Relaxed crystal structures

GdCd2Sn (P4/mmm), relaxed in r2SCAN:
{"group": "P4/mmm", "cell": {"a": 4.481, "c": 4.81}, "sites": [["Gd", "1a", 0, 0, 0], ["Cd", "2e", 0, 0.5, 0.5], ["Sn", "1c", 0.5, 0.5, 0]]}

YCd2Sn (P4/mmm), relaxed in r2SCAN:
{"group": "P4/mmm", "cell": {"a": 4.459, "c": 4.78}, "sites": [["Y", "1a", 0, 0, 0], ["Cd", "2e", 0, 0.5, 0.5], ["Sn", "1c", 0.5, 0.5, 0]]}

GdNi2Sn (Fm-3m), relaxed in r2SCAN:
{"group": "Fm-3m", "cell": {"a": 6.478}, "sites": [["Ni", "8c", 0.25, 0.25, 0.25], ["Gd", "4a", 0, 0, 0], ["Sn", "4b", 0.5, 0.5, 0.5]]}

Cu2AgSn (Fm-3m), relaxed in r2SCAN:
{"group": "Fm-3m", "cell": {"a": 6.301}, "sites": [["Cu", "8c", 0.25, 0.25, 0.25], ["Ag", "4a", 0, 0, 0], ["Sn", "4b", 0.5, 0.5, 0.5]]}

GdMg2Sn (P4/mmm), relaxed in r2SCAN:
{"group": "P4/mmm", "cell": {"a": 4.525, "c": 4.744}, "sites": [["Gd", "1a", 0, 0, 0], ["Mg", "2e", 0, 0.5, 0.5], ["Sn", "1c", 0.5, 0.5, 0]]}

GdMg2Sn (I4/mmm), relaxed in r2SCAN:
{"group": "I4/mmm", "cell": {"a": 4.473, "c": 10.244}, "sites": [["Gd", "2a", 0, 0, 0], ["Mg", "4d", 0, 0.5, 0.25], ["Sn", "2b", 0, 0, 0.5]]}
